Relaxed structures: amorphous SiO2/HfO2 with an oxide layer of 75% Ag and 25% Ba

Each slab has the added oxide between SiO2 below and HfO2 above. Learned potentials melted, quenched and relaxed it. DFT then relaxed only its middle, for up to 12 steps.

A slab (Ag6Ba2Hf24O101Si24), relaxed in r2SCAN:
157
Lattice="10.5 0 0 0 10.5 0 0 0 29" pbc="T T F"
O 0.8 4.905 5.296
O 2.121 7.28 5.28
O 0.813 2.128 5.642
O 3.674 9.359 5.586
O 4.831 1.484 5.69
O 10.127 7.461 5.651
O 3.021 3.514 5.757
Si 0.868 6.426 5.864
O 6.137 9.443 5.921
Si 1.425 3.586 6.045
O 0.05 10.174 6.054
Si 4.831 10.38 6.164
Si 3.241 7.932 6.252
Si 4.372 2.923 6.446
O 5.405 4.219 6.43
O 4.287 6.705 6.437
Si 9.913 8.779 6.605
O 6.742 6.724 6.673
Si 0.687 0.964 6.792
O 8.355 8.876 6.835
Si 6.857 8.357 6.917
Si 5.452 5.758 7.043
O 2.126 0.716 7.534
O 1.055 6.288 7.483
O 1.073 3.748 7.62
O 2.691 8.242 7.77
O 4.603 10.493 7.756
O 10.264 1.556 8.015
O 4.023 2.496 7.989
O 0.096 8.623 8.067
Si 3.498 0.993 8.387
Si 1.317 7.613 8.373
O 6.269 8.581 8.403
O 5.309 5.519 8.65
Si 0.381 2.865 8.774
O 7.455 4.46 9.26
O 9.783 3.786 9.456
O 6.355 0.462 9.849
Si 5.929 4.493 9.767
O 1.449 7.225 9.906
Si 6.342 9.299 9.86
O 3.717 0.921 9.993
O 1.47 2.663 9.98
O 9.091 6.422 10.037
O 5.434 2.983 10.096
Si 8.78 4.806 10.12
O 7.846 8.861 10.363
O 2.952 4.996 10.527
Si 5.235 1.426 10.552
O 5.167 8.87 10.84
Si 8.644 7.648 11.038
Si 1.981 3.751 11.114
Si 1.851 6.16 11.065
O 5.954 5.182 11.27
O 0.8 4.918 11.448
O 8.413 4.49 11.691
Ag 4.657 6.932 11.822
O 9.921 8.317 11.784
O 5.198 1.224 12.152
O 7.69 6.972 12.173
Si 7.227 5.425 12.306
O 2.275 7.061 12.298
Ba 3.143 9.6 12.271
O 2.57 3.003 12.387
Ag 6.894 0.179 12.873
O 0.675 10.303 13.008
Si 10.004 9.236 13.121
Ag 4.441 3.239 13.394
O 8.566 9.706 13.701
O 6.803 5.144 13.799
Ag 2.87 5.518 13.968
Ag 0.737 1.587 14.138
O 4.311 7.334 14.065
O 10.257 8.17 14.412
O 6.755 8.069 14.948
O 5.623 3.102 15.27
Si 5.292 7.524 15.281
Ag 7.12 1.492 15.404
O 8.639 3.537 15.431
O 1.076 3.132 15.537
O 0.968 6.116 15.548
Si 0.738 7.699 15.649
O 2.049 8.666 15.631
Hf 6.982 4.572 15.688
Hf 8.443 8.678 15.667
Hf 10.267 4.475 16.001
O 5.468 6.154 16.226
O 8.493 0.044 16.281
Ba 3.355 2.304 16.253
O 8.55 6.05 16.344
O 4.655 8.668 16.284
Si 3.159 8.848 16.823
O 10.213 8.098 16.865
O 3.126 10.335 17.472
O 6.42 4.217 17.811
O 7.778 8.52 17.754
O 3.305 4.474 17.858
O 2.805 7.701 17.902
O 10.067 4.589 17.989
Hf 4.937 5.555 18.12
Hf 9.258 6.667 18.21
Hf 8.439 0.167 18.312
O 6.977 1.394 18.482
O 9.83 1.459 18.71
O 1.93 1.892 19.136
O 4.521 1.964 19.326
O 0.448 6.962 19.287
O 4.977 7.093 19.293
Hf 3.283 0.328 19.412
Hf 6.471 2.997 19.466
Hf 10.165 3.189 19.503
O 7.826 6.622 19.53
Hf 3.041 3.446 19.575
Hf 6.653 8.213 19.572
Hf 2.158 7.63 19.745
O 8.309 3.77 19.992
O 4.903 4.418 20.003
O 1.72 9.52 19.956
O 4.819 9.669 20.036
O 8.097 9.665 20.046
O 1.313 4.339 20.098
O 3.069 3.039 21.672
O 6.566 3.041 21.674
O 10.068 3.036 21.676
O 3.068 8.287 21.688
O 6.567 8.289 21.688
O 10.067 8.285 21.687
O 3.069 0.314 21.875
O 6.571 0.314 21.878
O 10.069 0.308 21.88
O 3.068 5.566 21.873
O 6.574 5.566 21.878
O 10.071 5.564 21.874
Hf 1.319 4.451 22.158
Hf 4.82 4.454 22.158
Hf 8.321 4.451 22.161
Hf 1.32 9.699 22.171
Hf 4.819 9.701 22.171
Hf 8.318 9.699 22.173
Hf 3.07 1.79 23.257
Hf 6.57 1.789 23.259
Hf 10.07 1.785 23.26
Hf 3.07 7.032 23.267
Hf 6.571 7.035 23.269
Hf 10.071 7.032 23.267
O 1.322 3.08 23.629
O 4.816 3.082 23.629
O 8.315 3.078 23.631
O 1.32 8.327 23.643
O 4.818 8.327 23.643
O 8.315 8.326 23.645
O 1.32 0.641 23.69
O 4.82 0.642 23.688
O 8.32 0.64 23.693
O 1.319 5.886 23.689
O 4.819 5.887 23.687
O 8.325 5.885 23.692

A slab (Ag6Ba2Hf24O101Si24), relaxed in r2SCAN:
157
Lattice="10.5 0 0 0 10.5 0 0 0 29" pbc="T T F"
O 8.537 1.519 5.325
O 7.318 6.586 5.427
O 7.627 9.33 5.361
O 8.149 4.062 5.6
O 9.685 7.836 5.557
O 0.241 3.421 5.668
O 1.026 5.926 5.831
Si 9.214 2.897 5.984
O 5.529 4.662 5.972
Si 8.112 7.9 5.992
Si 7.677 0.293 6.056
O 2.837 4.144 6.219
Si 7.079 5.138 6.162
Si 0.442 7.311 6.41
O 6.146 0.677 6.489
Si 1.261 4.443 6.469
O 1.574 8.473 6.676
Si 4.309 4.074 6.898
O 4.557 2.524 7.21
O 8.451 0.153 7.474
O 9.367 2.627 7.582
O 7.882 7.853 7.612
Si 5.653 1.527 7.809
O 7.405 5.312 7.753
O 10.353 6.924 7.861
O 3.285 7.091 7.973
O 0.984 4.418 8.089
Si 2.449 8.462 8.059
Si 8.473 1.536 8.342
O 4.376 4.827 8.332
O 7.002 2.208 8.412
O 3.362 9.729 8.407
Si 7.291 6.694 8.601
O 5.745 7.101 8.75
Si 4.351 6.326 8.908
O 5.06 0.847 9.11
O 1.483 8.41 9.347
Si 0.23 7.411 9.361
Si 0.632 4.519 9.648
Si 3.875 10.494 9.741
O 8.885 1.112 9.849
O 7.945 6.533 10.069
O 9.699 3.94 10.222
O 0.659 6.084 10.166
O 9.705 8.314 10.215
O 2.643 0.771 10.377
O 3.865 6.247 10.432
O 7.126 8.975 10.531
O 1.474 3.57 10.623
Si 8.287 7.906 10.867
O 4.642 9.725 10.976
O 6.745 0.945 11.378
Si 8.385 1.146 11.397
O 0.375 1.477 11.471
Si 10.459 3.068 11.453
Si 6.163 9.918 11.461
Si 1.878 0.959 11.798
Si 4.145 5.937 12.032
O 8.796 2.596 12.061
Ag 7.154 4.037 12.205
O 5.591 5.361 12.338
O 8.869 10.418 12.37
O 2.915 4.914 12.513
O 8.51 7.842 12.476
O 2.638 2.164 12.643
O 3.81 7.3 12.825
Ba 1.327 7.764 12.811
O 1.876 10.202 12.76
O 0.487 3.739 12.916
O 6.492 9.446 13.009
Si 2.145 3.654 13.133
Si 8.125 9.265 13.255
Ag 9.076 3.62 14.44
Ag 5.328 7.11 14.41
O 2.496 3.561 14.718
O 8.601 9.245 14.758
Ba 2.718 0.623 15.131
O 0.529 6.154 15.334
O 1.847 8.549 15.37
O 5.631 5.263 15.705
Ag 7.073 2.109 15.808
Hf 3.9 4.325 15.931
O 8.435 5.189 15.925
O 4.827 2.353 16.009
Si 1.721 7.075 15.991
O 3.068 6.172 16.062
Ag 7.205 8.485 16.095
O 9.213 1.946 16.198
Ag 10.15 9.935 16.186
Hf 10.069 5.536 17.073
Hf 6.917 5.623 17.16
O 5.863 7.54 17.407
O 1.04 7.1 17.529
O 0.884 0.677 17.639
O 3.65 0.282 17.682
O 0.881 3.928 17.685
O 6.215 0.254 17.796
O 3.596 3.746 17.806
O 8.675 6.88 17.767
Hf 10.066 2.306 17.915
O 6.287 3.748 17.868
Hf 4.781 2.03 18.05
Hf 4.891 9.138 18.164
O 8.97 4.137 18.274
O 3.119 8.761 19.027
Hf 2.013 0.257 19.223
O 8.533 1.773 19.176
Hf 2.172 3.731 19.292
Hf 7.454 3.592 19.438
Hf 1.737 7.325 19.404
Hf 7.353 0.174 19.464
O 3.249 1.968 19.504
O 7.092 5.677 19.506
O 8.442 9.064 19.473
O 2.704 5.625 19.613
Hf 8.571 7.121 19.733
O 5.994 2.077 19.834
O 0.71 2.186 19.817
O 10.432 6.14 19.806
O 0.761 9.176 19.92
O 5.739 9.306 19.899
O 1.812 0.415 21.518
O 7.058 0.424 21.495
O 1.813 3.908 21.517
O 7.06 3.913 21.497
O 1.811 7.413 21.52
O 7.058 7.417 21.499
O 4.529 0.416 21.698
O 9.785 0.412 21.703
O 4.531 3.915 21.701
O 9.785 3.91 21.704
O 4.529 7.417 21.697
O 9.786 7.413 21.707
Hf 0.403 2.162 21.999
Hf 5.648 2.166 21.979
Hf 0.4 5.661 22.002
Hf 5.647 5.666 21.98
Hf 0.401 9.164 22.002
Hf 5.646 9.168 21.978
Hf 3.067 0.414 23.1
Hf 8.309 0.415 23.084
Hf 3.067 3.912 23.099
Hf 8.308 3.911 23.085
Hf 3.067 7.414 23.099
Hf 8.308 7.414 23.086
O 7.016 9.173 23.449
O 1.772 2.166 23.476
O 4.216 2.163 23.517
O 7.016 2.17 23.456
O 9.458 2.16 23.518
O 1.77 5.663 23.476
O 4.215 5.665 23.514
O 7.015 5.668 23.453
O 9.454 5.661 23.517
O 1.772 9.165 23.477
O 4.216 9.164 23.516
O 9.456 9.165 23.519

A slab (Ag6Ba2Hf24O101Si24), relaxed in r2SCAN:
157
Lattice="10.5 0 0 0 10.5 0 0 0 29" pbc="T T F"
O 0.289 7.352 5.37
O 8.168 8.371 5.369
O 7.539 0.433 5.529
O 5.524 9.154 5.5
O 8.546 5.795 5.578
O 2.95 8.216 5.575
O 7.878 3.098 5.904
Si 9.219 7.242 5.903
Si 7.068 9.426 5.971
O 3.415 0.221 6.231
Si 4.06 9.236 6.23
O 9.895 1.526 6.298
O 10.325 4.081 6.275
Si 1.636 7.568 6.297
Si 8.265 1.59 6.406
O 1.94 2.366 6.424
Si 8.732 4.411 6.397
Si 0.412 2.685 6.84
O 2.099 6.208 7.07
Si 2.875 1.327 7.275
O 9.375 7.399 7.521
O 1.203 8.597 7.487
O 7.112 9.356 7.603
O 4.313 8.902 7.781
O 4.19 2.051 7.921
O 8.316 4.594 7.941
O 7.849 1.303 7.985
O 9.588 9.929 8.234
Si 10.303 8.498 8.284
O 1.874 0.763 8.465
O 0.317 2.795 8.469
O 5.764 4.244 8.47
O 3.12 4.274 8.495
Si 2.657 5.803 8.544
Si 8.041 10.284 8.57
Si 4.426 3.384 8.823
O 3.954 6.67 9
Si 7.225 4.503 9.088
Si 4.176 8.248 9.286
Si 0.86 1.621 9.457
O 1.487 5.862 9.646
O 10.457 8.046 9.806
O 7.289 5.882 9.937
O 7.659 3.307 10.081
O 5.534 8.629 10.081
O 7.568 10.231 10.088
O 10.202 0.754 10.248
O 4.512 3.075 10.422
O 2.978 8.578 10.35
Si 0.491 6.742 10.572
O 5.156 0.615 10.934
O 9.788 5.734 10.934
Si 6.19 9.875 10.858
O 1.286 2.285 10.966
Si 8.218 6.015 11.257
Si 5.037 2.081 11.643
Si 10.438 1.514 11.697
Si 7.84 3.245 11.686
O 8.109 7.495 11.806
O 1.284 7.176 11.894
Si 2.817 7.871 11.875
O 9.282 2.61 12.007
O 3.781 6.604 12.105
O 6.543 2.454 12.221
O 7.804 4.786 12.263
O 6.634 9.579 12.385
Ba 2.614 4.377 12.473
O 4.059 2.307 12.86
O 0.161 0.646 13.007
Si 7.712 8.501 13.013
O 2.879 8.985 13.002
O 9.052 9.153 13.577
Ag 4.71 10.027 13.86
O 6.828 7.643 14.021
Si 9.638 0.059 14.235
O 8.385 1.015 14.437
Ag 4.162 6.783 14.391
Ag 7.085 5.743 14.781
Ag 2.201 8.847 15.084
Ba 5.244 2.581 15.299
O 3.744 4.931 15.505
O 0.077 10.218 15.513
Ag 8.924 2.687 15.58
O 3.947 0.297 15.746
Ag 6.043 8.453 15.74
O 7.113 4.209 16.091
O 2.057 9.107 17.298
O 9.706 3.585 17.372
Hf 3.652 5.356 17.419
O 1.848 6.445 17.495
O 5.488 6.514 17.49
O 8.8 9.012 17.46
Hf 0.158 10.272 17.532
O 8.965 1.024 17.635
O 1.839 1.109 17.587
O 5.76 1.256 17.563
O 5.516 9.24 17.57
Hf 3.648 10.469 17.623
O 8.955 6.133 17.739
Hf 7.082 5.172 17.82
O 2.22 3.969 17.981
Hf 7.294 10.319 18.03
O 5.03 3.997 18.077
Hf 0.344 5.056 18.112
Hf 1.998 7.834 19.022
Hf 1.842 2.374 19.13
Hf 5.654 2.445 19.127
Hf 9.116 2.494 19.052
O 7.395 3.631 19.068
Hf 8.948 7.717 19.059
Hf 5.413 7.806 19.132
O 0.223 8.901 19.084
O 3.694 9.018 19.253
O 3.75 1.464 19.413
O 0.211 1.117 19.532
O 3.71 6.434 19.471
O 7.215 8.925 19.456
O 7.297 1.149 19.616
O 0.238 3.703 19.612
O 0.25 6.446 19.601
O 7.134 6.428 19.567
O 1.984 2.334 21.231
O 5.48 2.331 21.23
O 8.983 2.329 21.229
O 1.976 7.582 21.225
O 5.483 7.58 21.227
O 8.986 7.58 21.227
O 1.982 5.056 21.421
O 5.484 5.054 21.421
O 8.983 5.051 21.416
O 1.983 10.308 21.422
O 5.483 10.304 21.419
O 8.983 10.304 21.418
Hf 0.234 0.924 21.712
Hf 3.734 0.925 21.713
Hf 7.234 0.922 21.712
Hf 0.232 6.174 21.709
Hf 3.732 6.172 21.709
Hf 7.234 6.171 21.71
Hf 1.982 3.589 22.814
Hf 5.482 3.587 22.812
Hf 8.983 3.587 22.811
Hf 1.981 8.836 22.81
Hf 5.482 8.837 22.809
Hf 8.983 8.836 22.81
O 0.233 2.296 23.185
O 3.733 2.297 23.186
O 7.232 2.295 23.181
O 0.231 4.738 23.238
O 3.732 4.739 23.239
O 7.234 4.737 23.239
O 0.232 7.545 23.183
O 3.729 7.547 23.177
O 7.234 7.545 23.179
O 0.232 9.987 23.239
O 3.733 9.987 23.239
O 7.232 9.986 23.238

A slab (Ag6Ba2Hf24O101Si24), relaxed in r2SCAN:
157
Lattice="10.5 0 0 0 10.5 0 0 0 29" pbc="T T F"
O 8.62 4.161 5.318
O 5.714 4.137 5.51
O 0.747 5.16 5.476
O 2.702 7.331 5.603
O 5.277 7.773 5.79
O 3.892 2.138 5.938
O 7.341 6.293 5.927
Si 7.195 4.681 5.988
Si 10.064 4.243 6.138
O 3.81 9.864 6.115
O 3.202 4.806 6.226
Si 2.022 5.938 6.193
Si 4.367 3.67 6.361
Si 3.845 8.242 6.358
O 0.061 2.708 6.487
Si 6.628 7.547 6.644
O 7.486 8.92 6.576
O 9.301 0.423 6.756
Si 3.911 0.792 6.896
Si 8.727 9.537 7.407
O 7.202 4.192 7.526
O 9.757 8.275 7.489
Si 9.943 1.676 7.611
O 9.688 4.899 7.589
O 1.394 6.51 7.575
O 2.667 0.768 7.906
O 5.21 1.019 7.892
O 4.679 3.568 7.95
O 3.847 7.892 7.962
O 6.277 7.185 8.21
Si 0.535 7.675 8.296
Si 8.517 4.153 8.446
O 1.433 8.998 8.54
O 8.979 2.593 8.562
O 0.371 0.977 8.742
Si 1.675 0.043 8.944
Si 5.148 2.332 8.879
O 8.257 10.079 8.858
Si 4.896 7.31 9.068
O 10.337 7.101 9.675
O 6.508 2.463 9.799
O 8.318 4.936 9.806
O 4.117 6.057 9.797
O 3.97 2.18 10.002
O 2.274 0.167 10.437
Si 8.457 9.784 10.436
O 4.974 8.142 10.478
O 7.846 8.249 10.577
Si 9.342 7.585 10.873
Si 2.976 1.501 11.049
O 8.207 0.756 11.107
O 9.878 9.203 11.14
Si 7.272 2.125 11.205
Si 9.011 4.724 11.242
Si 3.919 6.996 11.186
O 0.018 4.199 11.257
O 1.744 2.383 11.579
O 2.553 7.68 11.569
O 8.117 3.428 11.806
O 9.076 6.265 11.836
Si 1.133 3.702 12.344
O 3.793 1.024 12.39
O 6.3 1.683 12.393
O 4.536 6.122 12.433
O 2.262 4.827 12.496
O 4.498 3.516 12.736
Ag 3.358 9.278 12.792
Si 4.898 2.013 13.145
Si 3.747 4.904 13.152
Ba 0.023 0.492 13.35
O 0.482 3.224 13.734
O 7.764 8.924 13.971
Ag 5.703 8.465 14.297
O 0.156 8.605 14.484
O 4.979 1.676 14.691
O 3.655 4.993 14.741
Ag 6.818 0.461 14.938
O 3.615 8.094 14.88
O 1.747 0.342 15.415
Ba 8.918 3.763 15.422
Hf 8.907 8.715 15.49
O 9.103 0.395 15.561
Hf 1.813 8.771 15.567
Ag 1.924 3.376 15.738
O 5.956 6.392 15.892
O 8.498 6.766 16.021
Ag 4.823 3.287 16.199
Hf 3.989 6.492 16.204
O 1.866 6.894 16.394
Si 7.231 6.22 16.893
O 7.428 2.109 16.997
Ag 5.06 0.558 17.231
O 7.302 4.627 17.196
O 0.283 9.324 17.159
O 7.572 9.435 17.174
O 3.108 9.591 17.236
O 0.145 4.221 17.277
Hf 1.702 0.6 17.43
O 3.387 4.925 17.437
Hf 8.655 0.71 17.574
O 10.492 1.573 17.793
O 2.713 2.209 17.861
O 4.466 7.412 17.916
Hf 1.199 5.828 17.962
O 7.115 6.924 18.344
O 10.06 6.862 18.365
O 5.258 2.351 18.58
Hf 7.019 3.391 18.833
Hf 3.711 3.638 18.984
Hf 0.168 8.543 19.035
Hf 3.476 8.656 18.988
Hf 7.026 8.701 18.98
Hf 10.236 3.235 19.059
O 8.542 2.008 19.243
O 1.913 7.381 19.188
O 5.305 9.659 19.433
O 8.832 9.673 19.398
O 1.753 10.031 19.409
O 1.669 4.424 19.483
O 8.808 4.514 19.5
O 5.384 4.649 19.525
O 0.044 3.394 21.126
O 3.543 3.4 21.124
O 7.051 3.394 21.126
O 0.048 8.644 21.134
O 3.547 8.648 21.131
O 7.056 8.643 21.135
O 0.043 0.672 21.329
O 3.545 0.674 21.323
O 7.048 0.67 21.328
O 0.046 5.922 21.327
O 3.547 5.926 21.319
O 7.048 5.923 21.323
Hf 1.797 4.812 21.607
Hf 5.296 4.813 21.607
Hf 8.797 4.809 21.612
Hf 1.794 10.06 21.616
Hf 5.295 10.061 21.616
Hf 8.797 10.058 21.62
Hf 0.044 2.149 22.714
Hf 3.544 2.149 22.708
Hf 7.045 2.147 22.712
Hf 0.047 7.395 22.718
Hf 3.549 7.396 22.713
Hf 7.05 7.394 22.717
O 1.795 1.004 23.138
O 5.293 1.003 23.136
O 8.794 1.001 23.142
O 1.794 3.444 23.082
O 5.293 3.443 23.078
O 8.795 3.443 23.087
O 1.8 6.249 23.135
O 5.297 6.25 23.134
O 8.796 6.248 23.14
O 1.796 8.692 23.09
O 5.298 8.692 23.087
O 8.8 8.69 23.096

A slab (Ag6Ba2Hf24O101Si24), relaxed in r2SCAN:
157
Lattice="10.5 0 0 0 10.5 0 0 0 29" pbc="T T F"
O 6.755 5.609 5.422
O 3.919 6.022 5.412
O 9.316 6.219 5.429
O 10.026 8.776 5.428
O 8.464 3.611 5.596
O 1.366 6.71 5.594
O 8.96 0.891 5.811
Si 8.218 5.173 5.995
Si 10.4 7.28 5.996
O 2.693 2.35 6.109
Si 5.292 5.45 6.095
O 5.055 3.831 6.163
O 0.951 0.298 6.276
Si 9.948 10.167 6.278
Si 2.692 6.386 6.446
Si 8.991 2.382 6.515
O 4.995 1.237 6.803
Si 4.161 2.634 6.78
O 0.071 2.704 6.787
Si 1.38 1.749 6.874
O 3.12 7.67 7.34
O 5.299 9.043 7.414
O 2.547 5.173 7.539
O 5.401 6.365 7.462
O 8.339 5.241 7.614
O 10.437 7.407 7.627
O 9.418 9.768 7.777
Si 5.199 0.071 7.929
O 8.08 2.36 7.869
Si 4.609 7.704 7.997
O 3.86 3.095 8.303
O 1.715 1.569 8.438
O 6.625 0.3 8.637
Si 9.597 8.398 8.627
O 3.906 0.121 8.908
Si 7.948 1.1 8.86
Si 3.162 4.442 8.867
O 8.208 7.57 8.896
Si 8.342 5.941 9.055
Si 2.521 0.699 9.596
O 4.412 5.16 9.622
O 4.549 7.732 9.613
O 9.741 5.715 9.848
O 7.181 5.244 9.92
O 1.995 4.387 9.974
O 8.825 0.78 10.1
O 1.747 9.963 10.143
O 9.852 8.867 10.157
Si 4.506 6.445 10.602
O 2.908 1.796 10.734
Si 8.977 9.901 11.142
O 9.448 3.526 11.339
Si 9.73 5.057 11.366
O 3.094 6.332 11.429
Si 2.16 4.955 11.499
Si 6.968 5.348 11.546
O 7.493 9.458 11.543
O 5.779 6.527 11.601
O 0.705 5.485 11.993
Ag 6.123 0.478 12.105
O 8.447 5.901 12.113
Ba 1.518 8.603 12.133
Si 3.252 2.185 12.266
O 6.387 4.108 12.302
O 2.876 3.821 12.402
O 9.878 10.136 12.434
Ag 9.961 1.856 12.523
O 4.732 1.864 12.705
O 2.175 1.429 13.274
Ag 7.334 2.718 13.732
Ag 4.949 4.899 13.895
Ba 7.739 8.166 14.015
O 3.198 9.581 13.991
O 2.768 6.843 14.193
O 10.441 6.982 14.384
Si 2.611 0.486 14.559
O 9.396 3.582 14.575
O 5.512 6.9 14.95
Si 1.427 6.955 15.08
Ag 10.298 1.789 15.239
Hf 4.054 8.178 15.306
O 3.787 1.247 15.391
O 5.546 9.758 15.417
O 1.328 0.224 15.515
Hf 9.607 5.239 15.467
O 6.371 1.989 15.714
O 7.831 6.019 15.695
Si 5.265 0.779 15.89
O 1.879 8.203 16.044
O 1.176 5.686 16.079
Hf 6.202 6.19 16.976
O 4.481 7.564 17.197
O 4.866 4.441 17.275
O 10.143 0.606 17.37
O 9.894 4.662 17.406
Hf 0.954 9.551 17.443
O 5.202 0.977 17.534
Ag 1.043 2.645 17.503
O 9.998 7.977 17.467
Hf 6.223 2.874 17.64
Hf 0.772 6.316 18.047
O 7.206 4.666 18.052
O 2.706 10.184 18.121
O 7.191 7.333 18.177
O 7.922 2.369 18.509
O 1.883 7.866 18.682
O 2.799 2.564 18.781
O 2.086 5.18 18.845
O 7.814 9.897 18.991
Hf 9.141 0.828 19.069
Hf 3.883 0.919 19.07
Hf 8.898 4.205 19.073
Hf 3.789 4.338 19.062
Hf 3.827 7.982 19.067
Hf 8.71 8.173 19.062
O 5.224 2.712 19.493
O 9.871 6.14 19.536
O 4.748 6.194 19.543
O 10.386 9.656 19.53
O 10.164 2.691 19.61
O 4.832 9.615 19.633
O 3.756 0.906 21.214
O 9.006 0.911 21.212
O 3.76 4.407 21.215
O 9.009 4.413 21.213
O 3.762 7.912 21.217
O 9.013 7.905 21.215
O 1.031 0.906 21.408
O 6.28 0.908 21.411
O 1.035 4.407 21.41
O 6.284 4.408 21.409
O 1.04 7.906 21.408
O 6.287 7.905 21.41
Hf 5.166 2.658 21.698
Hf 10.417 2.657 21.695
Hf 5.17 6.157 21.699
Hf 10.419 6.158 21.699
Hf 5.168 9.656 21.699
Hf 10.419 9.655 21.695
Hf 2.502 0.905 22.797
Hf 7.751 0.907 22.796
Hf 2.502 4.404 22.798
Hf 7.754 4.407 22.798
Hf 2.505 7.906 22.8
Hf 7.756 7.906 22.799
O 1.353 2.654 23.224
O 3.793 2.656 23.167
O 6.603 2.659 23.225
O 9.044 2.659 23.164
O 1.356 6.157 23.228
O 3.797 6.154 23.168
O 6.607 6.156 23.227
O 9.047 6.157 23.17
O 1.355 9.655 23.224
O 3.797 9.658 23.172
O 6.605 9.655 23.225
O 9.046 9.659 23.163

A slab (Ag6Ba2Hf24O101Si24), relaxed in r2SCAN:
157
Lattice="10.5 0 0 0 10.5 0 0 0 29" pbc="T T F"
O 10.09 9.16 5.386
O 9.346 1.275 5.471
O 10.116 6.56 5.456
O 9.196 4.045 5.602
O 2.081 8.043 5.696
Si 0.441 7.893 5.968
O 7.469 5.895 6.136
Si 9.087 5.543 6.247
Si 9.2 10.285 6.162
O 4.703 9.292 6.286
O 7.614 9.796 6.259
Si 9.341 2.633 6.391
O 4.55 5.86 6.443
O 5.853 1.203 6.452
Si 3.198 8.731 6.768
Si 6.062 10.117 6.798
O 5.995 3.833 6.913
Si 6.083 5.442 6.91
O 0.166 2.857 7.293
Si 6.465 2.39 7.396
O 8.076 2.392 7.371
O 2.293 9.936 7.362
Si 3.392 6.002 7.644
O 0.282 7.858 7.609
O 10.027 10.475 7.567
O 1.754 5.787 7.711
O 9.614 5.577 7.824
O 3.493 7.612 7.921
Si 1.002 10.329 8.262
O 6.267 6.156 8.353
Si 0.398 6.431 8.42
O 6.15 9.936 8.414
O 3.85 4.76 8.614
O 1.461 1.271 8.843
Si 0.568 2.601 8.835
O 6.029 2.026 8.913
O 1.55 3.697 9.527
Si 6.154 0.564 9.626
O 0.994 9.419 9.618
O 9.705 2.411 9.687
Si 3.011 4.255 9.953
Si 6.511 6.065 9.954
O 0.294 6.483 9.996
O 7.703 0.607 10.241
O 8.127 6.265 10.203
O 6.229 4.515 10.398
O 5.057 0.239 10.733
O 3.994 3.15 10.676
O 5.641 7.132 10.715
Si 8.975 1.465 10.774
O 9.385 8.467 10.847
Si 9.449 6.84 10.858
Si 0.195 9.436 11.021
O 2.805 5.4 11.113
Ag 3.962 8.647 11.205
O 10.081 0.413 11.336
Ag 6.99 8.83 11.276
Si 5.329 3.734 11.466
Ag 3.122 1.003 11.69
O 8.686 2.32 12.076
O 6.175 2.612 12.288
O 9.749 6.37 12.35
O 1.04 9.175 12.34
O 4.79 4.689 12.641
Si 3.358 5.418 12.678
O 7.784 4.666 12.828
Si 7.601 3.057 13.006
O 1.659 1.728 13.184
O 3.585 6.935 13.231
O 5.541 8.632 13.249
Si 9.142 5.321 13.43
Ag 5.117 0.464 13.477
O 10.239 4.183 13.657
Hf 0.469 0.196 13.774
O 2.402 4.717 13.752
Ag 7.391 9.298 13.92
Si 4.779 7.594 14.224
O 9.066 10.385 14.365
O 7.82 2.715 14.527
Hf 1.177 3.236 14.527
O 8.907 6.166 14.764
O 5.751 6.468 14.901
O 1.437 9.582 15
O 10.489 1.746 15.211
Ba 1.321 6.918 15.203
O 3.822 1.074 15.307
O 3.966 8.345 15.371
O 6.484 0.916 15.757
Hf 8.484 1.278 15.78
Hf 7.369 6.416 16.054
O 7.793 8.281 16.134
Si 5.048 1.342 16.345
O 0.989 4.212 16.341
Hf 2.867 9.795 16.365
O 5.029 2.766 17.143
O 8.638 5.242 17.323
O 4.725 0.023 17.374
O 8.728 2.52 17.447
O 2.281 8.129 17.356
O 1.764 0.528 17.466
O 8.48 0.046 17.619
Hf 10.149 3.879 17.771
O 6.641 6.888 18.017
Hf 7.616 8.766 18.078
Ag 0.516 8.336 18.484
O 8.976 7.752 18.982
O 0.121 2.329 19.097
Hf 5.043 3.417 19.083
Ba 3.967 7.135 19.142
Hf 8.811 1.248 19.199
Hf 8.22 5.87 19.235
Hf 5.009 0.401 19.335
Hf 1.701 1.013 19.305
O 6.521 1.788 19.35
O 3.602 1.942 19.376
O 9.942 4.838 19.543
O 3.626 4.656 19.593
O 6.548 9.548 19.629
O 6.679 4.615 19.698
O 10.267 10.361 19.708
O 3.226 9.892 19.761
O 1.482 0.718 21.373
O 4.993 0.713 21.378
O 8.493 0.717 21.375
O 1.477 5.966 21.37
O 4.992 5.963 21.372
O 8.481 5.968 21.373
O 1.482 3.442 21.564
O 4.985 3.437 21.562
O 8.483 3.441 21.566
O 1.488 8.692 21.56
O 4.99 8.69 21.565
O 8.489 8.691 21.57
Hf 3.234 4.556 21.851
Hf 6.734 4.56 21.856
Hf 10.231 4.56 21.854
Hf 3.238 9.808 21.857
Hf 6.741 9.808 21.859
Hf 10.238 9.812 21.857
Hf 1.483 1.975 22.955
Hf 4.986 1.975 22.956
Hf 8.485 1.975 22.956
Hf 1.484 7.226 22.95
Hf 4.987 7.222 22.954
Hf 8.487 7.223 22.958
O 3.235 0.683 23.324
O 6.742 0.684 23.328
O 10.238 0.684 23.331
O 3.235 5.933 23.316
O 6.736 5.933 23.329
O 10.232 5.934 23.326
O 3.234 3.124 23.381
O 6.731 3.126 23.385
O 10.233 3.127 23.383
O 3.235 8.373 23.382
O 6.735 8.374 23.387
O 10.241 8.375 23.383
